Relaxed structures: amorphous Ge35As20Se45

A learned potential made each cell by melting and quenching, and DFT then relaxed it at 0 K.

A cell of the glass, with its volume free (20 As, 35 Ge and 45 Se atoms), relaxed in r2SCAN+rVV10:
100
Lattice="13.8815 0 0 0 13.8815 0 0 0 13.8815" pbc="T T T"
Se 7.392 8.443 0.136
Se 4.472 0.435 0.343
As 13.781 12.984 0.361
Ge 9.565 7.564 0.502
Se 2.509 3.672 0.573
Se 0.497 7.051 0.693
Ge 10.1 12.633 0.733
Se 7.284 2.234 0.82
As 11.497 2.345 0.773
Se 9.453 5.183 0.889
Se 11.063 10.472 0.974
As 12.949 5.186 1.221
Ge 6.861 13.835 1.707
Ge 2.633 11.43 1.945
As 3.476 7.807 2.244
Ge 12.872 11.598 2.194
Se 13.381 1.93 2.305
Se 0.762 9.969 2.256
Se 4.494 9.969 2.314
As 0.826 3.877 2.357
Se 9.712 13.866 2.775
Ge 9.786 8.605 2.886
Ge 7.273 3.497 3.217
Ge 10.061 5.262 3.187
Se 8.154 10.315 3.235
Se 5.359 6.804 3.338
Se 12.348 5.887 3.452
Se 9.574 3.208 4.188
Se 8.697 6.895 4.204
Ge 9.643 11.904 4.165
Ge 2.829 12.44 4.2
Se 2.231 0.875 4.339
Se 11.705 8.98 4.352
Se 6.494 1.484 4.48
As 11.978 11.304 4.528
Se 3.414 3.922 4.705
Se 2.003 7.542 5.028
As 5.153 12.335 5.046
Ge 3.973 6.191 5.205
As 5.296 9.924 5.515
Se 12.502 0.498 5.811
Ge 12.544 3.004 5.766
As 1.322 11.233 5.777
Ge 5.229 2.89 5.899
Ge 2.953 9.443 6.215
Ge 0.922 0.645 6.35
Se 8.898 12.348 6.365
Se 6.727 4.681 6.554
Ge 10.609 5.783 6.859
Se 0.979 2.93 7.24
Ge 4.346 13.162 7.228
Ge 8.941 1.002 7.446
As 4.807 5.861 7.493
Se 10.886 3.322 7.737
As 6.539 10.058 7.659
As 1.897 12.688 7.682
Ge 11.086 12.153 7.773
As 4.548 1.686 7.965
Se 12.958 6.265 7.96
Se 10.72 9.479 8.39
Ge 5.161 8.155 8.496
Se 2.818 8.67 8.468
Se 8.998 6.399 8.663
Se 5.507 11.862 8.861
Ge 6.882 1.941 8.983
Ge 13.085 8.689 9.011
Se 9.517 13.398 9.28
Ge 0.079 2.657 9.516
Ge 12.191 4.504 9.45
Se 13.009 0.522 9.705
As 6.693 4.189 10.161
As 3.279 4.172 10.297
As 3.034 0.564 10.467
Ge 10.154 5.588 10.567
Ge 10.112 9.805 10.697
Se 7.824 10.31 10.76
Se 5.226 7.597 10.852
Se 1.277 11.008 10.926
Se 6.746 0.422 10.991
Ge 11.201 1.369 11.224
Se 1.787 5.882 11.156
As 1.769 2.526 11.271
Se 11.53 11.588 11.347
Se 12.917 7.936 11.403
Se 8.628 3.98 11.592
Ge 7.629 8.002 11.588
Ge 10.543 7.662 11.941
Ge 3.268 9.08 11.937
Ge 4.788 1.384 11.992
As 5.07 3.859 12.017
As 1.518 13.11 11.996
Se 12.423 3.242 12.621
Se 4.822 10.852 12.587
Ge 13.322 10.469 12.726
Ge 8.553 1.14 12.752
As 11.756 0.146 13.474
Ge 2.206 5.811 13.5
Ge 3.264 12.328 13.548
Se 7.989 12.564 13.564
Se 4.216 7.08 13.85

A cell of the glass, with its volume free (20 As, 35 Ge and 45 Se atoms), relaxed in r2SCAN+rVV10:
100
Lattice="13.9046 0 0 0 13.9046 0 0 0 13.9046" pbc="T T T"
Se 6.392 7.219 0.151
Se 5.105 11.108 0.172
As 0.751 6.558 0.463
Se 9.102 12.333 0.553
Se 10.486 6.405 0.89
Ge 9.545 8.683 0.965
Ge 13.176 4.554 1.058
As 3.253 9.769 1.134
Se 12.847 13.247 1.052
Se 9.853 2.052 1.711
Se 0.873 2.885 1.793
Ge 4.86 3.777 1.925
Ge 6.149 0.57 2.07
As 7.392 8.3 2.09
Ge 10.966 12.206 2.073
Se 11.264 9.782 2.232
Ge 6.248 10.498 2.2
Se 7.04 4.358 2.589
Se 4.111 1.629 2.678
Se 3.403 5.404 2.7
Ge 13.094 1.066 2.862
Ge 7.803 2.145 2.981
As 1.618 12.161 3.032
As 4.435 9.32 3.316
As 6.996 12.557 3.318
Ge 11.481 4.349 3.452
Se 12.596 6.707 3.725
As 13.683 10.641 3.845
Ge 1.978 3.722 3.927
As 11.041 13.53 4.203
Se 1.072 0.202 4.3
Se 2.23 7.652 4.468
Ge 3.52 11.31 4.471
Se 9.456 5.13 4.589
Ge 0.736 5.791 4.695
Se 8.401 9.932 4.798
As 5.389 12.776 5.141
Se 12.64 3.049 5.203
Se 8.386 1.905 5.301
Ge 7.437 7.712 5.39
As 12.81 12.327 5.49
As 11.568 7.904 5.599
Ge 0.937 9.299 5.556
Ge 8.952 13.367 5.79
Se 5.63 4.98 5.856
Ge 7.207 11.41 6.358
Ge 6.002 2.57 6.54
Ge 10.578 5.817 6.538
Se 2.53 10.737 6.569
Se 5.59 8.803 6.774
Se 11.223 11.063 6.949
As 0.529 5.87 7.127
As 13.417 8.12 7.192
Ge 12.52 4.269 7.25
Se 12.999 0.495 7.723
Se 8.725 6.926 7.713
Ge 6.717 5.431 7.861
Se 9.281 0.286 8.089
Ge 11.223 12.913 8.466
As 2.092 0.826 8.648
Se 7.277 3.314 8.62
Ge 5.546 7.479 8.758
Se 4.828 11.373 8.768
As 4.55 1.081 9.093
As 12.503 2.445 9.058
Se 0.558 11.074 9.136
Se 3.042 4.362 9.192
Ge 7.263 10.91 9.222
Se 3.206 7.938 9.395
Se 11.296 8.682 9.614
Se 10.434 4.533 10.153
As 0.812 2.345 10.3
Ge 1.396 13.027 10.3
Se 0.03 6.269 10.446
Ge 4.928 13.012 10.498
Se 6.609 8.601 10.591
Ge 12.666 10.411 10.552
Ge 4.272 2.901 10.664
Ge 2.349 6.063 10.718
Se 11.097 12.209 10.741
Ge 4.34 9.642 11.045
As 9.011 6.199 11.2
Se 7.116 12.505 11.199
Se 13.743 0.447 11.508
Se 9.543 1.432 11.748
Se 5.944 4.305 11.651
Ge 10.811 7.724 11.743
Se 3.059 12.579 11.964
Ge 10.497 3.544 12.329
Ge 13.232 7.397 12.475
Se 3.058 2.317 12.646
Se 13.747 9.746 12.576
Se 9.595 9.545 12.664
Se 12.654 3.069 13.11
As 2.875 6.174 13.15
Ge 4.369 4.134 13.442
Ge 4.336 8.297 13.374
As 8.907 5.097 13.464
Se 6.49 0.988 13.668
Ge 8.844 0.742 13.889

A cell of the glass, with its volume free (20 As, 35 Ge and 45 Se atoms), relaxed in r2SCAN+rVV10:
100
Lattice="13.9622 0 0 0 13.9622 0 0 0 13.9622" pbc="T T T"
Se 4.913 4.527 0.007
As 6.339 0.554 0.104
As 8.472 13.235 0.083
Ge 1.379 1.387 0.17
Se 13.433 3.152 0.271
Se 8.196 6.557 0.28
Ge 0.528 7.825 0.434
Ge 7.692 10.89 0.461
Ge 12.026 1.201 0.666
Se 8.95 2.856 0.669
Se 2.907 7.75 0.682
Se 5.378 10.72 0.993
Se 13.783 13.637 1.069
Ge 12.104 10.376 1.317
Se 0.487 9.989 1.402
Ge 6.159 6.903 1.638
Ge 1.484 4.152 1.738
Ge 8.747 4.891 1.834
Ge 5.301 12.986 1.752
Se 10.887 8.426 1.882
Se 13.635 6.21 2.059
As 10.055 1.429 2.223
Ge 8.928 9.743 2.37
Se 3.048 13.247 2.483
Se 11.562 12.188 2.758
Se 6.617 4.783 3.063
Se 10.489 5.272 3.312
Se 0.922 2.533 3.524
Se 7.214 8.571 3.587
Se 6.801 13.333 3.569
Se 3.094 5.523 3.814
As 9.604 11.515 3.95
Ge 0.911 6.672 4.077
Ge 10.792 3.032 4.257
Se 0.292 10.632 4.682
Se 4.675 1.997 4.816
Ge 2.675 3.375 4.847
Ge 3.656 13.711 4.77
As 1.867 8.797 4.938
As 5.449 12.05 5.136
Ge 7.521 5.137 5.33
Se 13.365 5.373 5.371
Ge 8.385 7.497 5.543
Se 8.579 3.019 5.578
Se 12.248 13.703 5.568
As 10.724 7.822 5.755
Ge 10.651 10.18 5.814
Ge 12.697 11.466 6.402
As 1.842 13.578 6.447
Se 5.511 4.97 6.655
As 8.779 13.206 6.754
Ge 11.266 1.519 6.991
Se 2.625 11.327 7.067
Se 2.336 3.536 7.174
Ge 1.618 7.721 7.235
Ge 6.328 13.245 7.154
Ge 0.792 5.347 7.304
Se 7.012 8.463 7.285
Ge 5.353 1.599 7.608
Se 13.299 8.266 7.739
Se 9.238 11.004 7.711
Se 11.037 5.253 7.986
Ge 5.444 6.875 8.118
As 3.074 0.677 8.362
As 3.564 8.542 8.391
Se 9.714 0.366 8.688
Se 13.198 1.904 8.687
As 13.051 12.064 8.814
Ge 13.043 4.403 8.902
Se 5.926 11.663 8.957
Ge 3.657 12.363 8.959
Se 8.008 3.464 9.236
Ge 13.136 9.727 9.577
Ge 10.614 12.044 9.696
Ge 9.678 5.028 9.901
Se 10.906 8.968 10.127
As 5.82 1.116 10.364
Ge 6.259 6.181 10.462
Se 8.51 6.97 10.532
Se 4.071 2.75 10.827
Ge 2.872 8.399 10.852
Se 2.72 11.543 10.979
Ge 13.049 1.919 11.171
Se 2.43 5.82 11.153
Ge 0.381 12.351 11.269
As 7.674 2.438 11.387
As 13.205 4.384 11.405
As 0.605 9.381 11.461
Se 1.201 0.866 11.56
As 7.976 12.617 11.645
Ge 5.828 4.059 11.75
Se 10.889 4.676 11.923
Se 5.536 7.831 12.076
Se 7.925 10.231 12.126
As 5.598 13.256 12.052
Se 11.248 0.795 12.269
As 13.252 7.517 12.278
As 10.978 8.697 12.545
Ge 3.821 6.364 12.941
Se 11.502 11.001 13.078

A cell of the glass, with its volume free (20 As, 35 Ge and 45 Se atoms), relaxed in r2SCAN+rVV10:
100
Lattice="13.9288 0 0 0 13.9288 0 0 0 13.9288" pbc="T T T"
Ge 9.077 12.159 0.096
Ge 10.732 1.433 0.186
Ge 13.241 1.072 0.288
As 12.503 9.698 0.286
Ge 4.135 3.484 0.56
Se 7.783 6.876 0.616
As 0.685 3.112 0.682
Ge 4.78 10.202 1.1
Se 10.007 3.45 1.259
Se 8.541 10.189 1.325
Se 2.571 11.255 1.278
Ge 7.688 2.733 1.362
Se 10.048 13.611 1.705
Se 4.488 0.877 1.839
As 11.324 8.187 1.819
Se 1.165 7.435 1.865
Ge 7.032 0.248 2.115
Se 4.601 8.099 2.168
As 0.016 13.562 2.178
As 1.317 1.7 2.66
Ge 3.764 12.688 2.747
Ge 6.633 6.881 2.75
As 10.437 10.25 2.81
Se 5.819 11.51 2.857
Se 6.552 4.213 2.987
Ge 13.274 7.953 3.319
Se 2.989 4.634 3.537
As 13.025 1.434 3.638
Se 12.997 4.472 3.771
Se 13.754 10.533 3.82
As 9.841 5.699 4.242
Ge 3.467 2.335 4.408
Se 7.319 0.666 4.564
Ge 9.3 9.34 4.789
Se 2.607 13.129 4.847
As 8.106 7.214 4.895
Se 3.331 9.344 4.881
Ge 7.217 2.96 4.985
Ge 1.095 4.625 4.966
Ge 12.406 6.438 5.178
Ge 1.719 10.946 5.358
As 7.676 11.025 5.57
Se 11.176 12.761 5.559
As 9.376 3.883 5.798
Ge 12.496 10.831 5.877
Ge 13.877 0.789 6.034
Se 4.642 6.586 5.999
Se 1.705 2.665 6.259
Se 11.175 8.944 6.353
Se 0.637 6.347 6.504
Se 5.398 2.989 6.605
Ge 4.564 8.79 6.914
Ge 9.284 12.252 6.987
Se 12.266 2.459 7.176
Se 0.419 10.965 7.36
Ge 8.151 5.091 7.541
Ge 5.7 5.175 7.571
As 6.713 9.989 7.617
As 8.734 0.559 7.795
Se 5.692 12.179 7.929
Se 8.983 7.117 8.472
Ge 13.917 3.85 8.735
Se 9.821 10.715 8.755
Ge 10.944 1.225 8.882
Se 12.001 5.444 8.932
Se 3.314 8.778 8.944
Se 2.233 0.18 9.299
Se 12.325 13.205 9.311
Ge 7.213 13.332 9.429
Se 8.2 3.652 9.529
As 2.732 6.501 9.647
As 4.78 5.096 9.872
Ge 0.136 0.444 10.407
Se 5.734 1.036 10.379
Ge 8.416 5.883 10.459
Se 12.076 8.874 10.544
Ge 8.651 11.658 10.647
Ge 10.757 2.975 10.708
As 6.223 6.845 10.91
Se 13.361 2.629 11.009
Ge 12.002 6.551 10.997
Ge 3.782 13.74 11.12
Se 4.135 11.396 11.167
Se 7.444 9.751 11.523
Ge 3.564 7.725 11.737
Se 9.549 1.168 12.106
As 10.617 11.91 12.142
Se 9.991 6.001 12.205
Se 1.727 9.201 12.404
As 10.727 9.408 12.493
Se 0.394 13.377 12.61
Se 13.53 5.841 12.695
As 2.38 2.668 12.843
Ge 5.835 11 12.802
Se 6.468 3.426 13.182
Ge 6.098 5.85 13.179
Se 6.971 13.072 13.211
As 2.725 0.321 13.341
Se 3.743 5.924 13.64
Ge 0.194 7.958 13.662

A cell of the glass, with its volume free (20 As, 35 Ge and 45 Se atoms), relaxed in r2SCAN+rVV10:
100
Lattice="13.8218 0 0 0 13.8218 0 0 0 13.8218" pbc="T T T"
Se 12.393 7.437 0.186
Ge 0.461 11.311 0.18
Se 1.983 13.362 0.174
As 4.353 7.812 0.259
Ge 4.111 12.327 0.472
As 3.406 4.235 0.583
As 5.433 5.637 0.719
As 6.41 13.215 0.802
Ge 12.659 5.305 1.1
As 7.358 10.938 1.199
Se 8.41 7.421 1.429
Se 2.233 7.71 1.418
Se 4.443 2.376 1.638
Se 10.491 4.424 1.819
Ge 5.633 9.219 1.928
Se 10.727 10.33 1.945
Se 3.698 10.798 2.311
Ge 2.352 5.536 2.414
Ge 11.603 2.013 2.494
Ge 13.292 10.3 2.499
Se 12.786 12.845 2.686
Se 9.403 0.905 2.972
Se 0.075 5.289 3.143
As 5.866 5.625 3.134
Ge 9.5 8.633 3.124
Se 1.284 1.916 3.218
As 5.926 3.168 3.414
As 7.572 11.828 3.482
Ge 1.398 13.263 3.459
Ge 5.15 11.872 4.025
Ge 10.851 11.894 4.024
Se 10.933 7.052 4.206
As 3.748 5.911 4.381
As 6.085 8.435 4.396
Se 4.284 0.178 4.609
As 8.1 9.786 4.825
Se 11.776 2.913 4.866
As 4.213 3.619 5.189
Ge 9.572 1.07 5.322
Ge 0.185 2.032 5.284
Se 12.544 10.445 5.298
Ge 8.965 5.387 5.59
Se 2.385 9.735 5.651
Ge 4.734 10.148 5.69
As 0.266 13.451 5.868
Ge 12.019 8.223 6.011
Se 8.023 2.904 6.076
Se 0.141 6.862 6.132
Se 8.09 13.305 6.538
Ge 11.591 13.604 6.506
Se 6.913 6.556 6.714
Se 1.272 3.366 6.891
Ge 4.069 13.416 6.937
Ge 5.645 4.378 7.146
Se 5.471 11.518 7.516
Se 10.372 5.211 7.585
Ge 1.805 10.726 7.746
Ge 7.339 1.362 7.809
As 1.727 13.231 7.878
Se 11.484 1.786 8.033
Se 4.966 1.475 8.125
Se 3.609 5.643 8.135
Ge 10.987 7.429 8.136
Ge 4.847 8.207 8.262
Se 11.216 12 8.272
As 0.783 7.576 8.356
Se 13.564 9.768 8.444
Ge 0.117 2.519 8.86
Se 9.187 8.692 8.93
Ge 7.853 6.61 9.23
Se 3.091 9.717 9.467
Ge 11.324 0.042 9.736
As 8.469 2.378 9.75
As 12.732 7.1 9.894
Se 12.717 4.635 9.972
Se 6.083 8.139 10.262
Ge 3.591 4.854 10.383
As 8.109 12.384 10.569
Se 2.268 2.877 10.698
Se 13.354 13.777 10.992
Ge 2.53 11.654 11.07
As 9.399 0.555 11.204
Se 5.841 4.834 11.159
Se 11.448 10.422 11.219
Ge 6.723 2.628 11.494
Ge 0.678 4.486 11.629
Se 2.17 6.363 11.609
Se 4.963 1.047 11.744
Se 9.474 5.782 12.002
Ge 6.373 12.967 12.159
Se 4.765 11.093 12.283
Se 1.524 9.887 12.408
Ge 9.297 10.91 12.429
Ge 12.431 12.138 12.534
Se 11.637 2.459 12.639
Ge 10.008 7.889 13.256
Ge 9.82 3.9 13.352
Se 10.427 12.861 13.617
Se 7.808 2.635 13.68
As 13.601 3.352 13.659

A cell of the glass, with its volume free (20 As, 35 Ge and 45 Se atoms), relaxed in r2SCAN+rVV10:
100
Lattice="14.0006 0 0 0 14.0006 0 0 0 14.0006" pbc="T T T"
As 10.348 4.055 0.222
Se 12.495 9.767 0.249
Se 13.418 13.61 0.424
Se 8.797 9.758 0.487
Ge 0.83 10.089 0.557
Ge 12.47 4.821 1.215
Ge 3.809 8.959 1.502
Se 2.857 4.695 1.638
Se 1.556 8.125 1.614
Ge 6.695 11.22 1.571
Ge 5.1 3.868 1.683
As 1.021 12.339 1.754
As 2.688 0.225 1.886
As 6.874 5.576 1.942
Se 9.727 2.658 2.009
Se 13.565 2.998 2.221
Se 10.169 7.295 2.166
Ge 10.233 11.201 2.429
Ge 4.703 12.767 2.521
Ge 5.371 7.33 2.749
As 12.328 6.547 2.952
Se 3.34 10.79 3.022
Se 8.25 12.541 3.188
Se 5.37 2.275 3.448
Se 7.15 8.694 3.6
Ge 11.626 2.573 3.678
As 1.609 1.252 3.853
Ge 13.905 11.956 3.922
Se 11.855 13.173 3.882
Ge 2.866 4.771 4.034
Se 13.388 9.648 4.14
Ge 9.211 6.23 4.186
Se 11.538 4.978 4.617
Ge 10.974 10.016 4.71
Se 4.592 6.272 4.753
As 3.521 2.527 4.93
Se 5.242 13.367 4.928
Se 0.912 5.565 5.111
As 1.47 13.252 5.336
Ge 7.436 12.278 5.573
As 2.768 9.049 5.692
Ge 6.7 9.856 5.676
Se 10.375 7.894 5.91
Se 9.894 0.82 6.167
Ge 11.698 13.236 6.339
Ge 3.593 12.256 6.476
Ge 1.828 7.089 6.804
Se 0.009 2.33 6.878
Se 11.095 11.015 6.926
Se 7.288 6.293 7.006
Ge 8.305 8.479 7.046
As 4.719 9.521 7.131
As 0.994 10.309 7.055
Ge 13.966 13.942 7.204
Se 6.996 2.525 7.457
As 13.804 8.212 7.726
Se 3.46 0.261 7.94
Se 10.495 3.994 8.035
Ge 5.43 7.333 8.106
Ge 9.198 1.918 8.165
As 3.377 5.982 8.446
As 6.919 13.124 8.567
Ge 12.522 2.793 8.655
As 2.296 11.068 8.985
As 9.35 12.673 9.012
As 1.566 13.459 9.132
Ge 8.654 8.573 9.528
Se 6.206 11.064 9.601
Se 12.087 0.764 9.688
Ge 6.316 2.571 9.733
Se 13.374 4.596 10.005
Se 10.717 7.535 10.146
As 0.297 7.867 10.124
Se 4.072 2.829 10.236
As 2.772 7.665 10.223
Se 6.474 7.794 10.295
As 9.469 0.763 10.377
Ge 10.675 5.092 10.544
Ge 8.444 10.865 10.468
Se 6.802 0.436 10.681
Ge 0.791 10.188 10.693
Ge 4.607 5.19 10.782
Se 12.791 11.557 10.85
Se 7.924 3.862 10.962
Ge 0.705 0.18 12.013
Se 2.705 6.044 12.002
Ge 13.603 3.631 12.29
Ge 6.189 4.519 12.531
Se 1.601 2.437 12.57
Se 2.872 12.965 12.595
Ge 2.257 10.688 12.655
Se 11.596 2.466 12.769
Ge 8.482 11.449 12.881
Se 4.277 9.503 13.201
Ge 12.266 11.864 13.151
Se 10.238 13.049 13.274
Se 13.699 5.725 13.381
Se 6.697 12.771 13.643
Se 7.259 6.309 13.721
Se 5.787 2.563 13.865
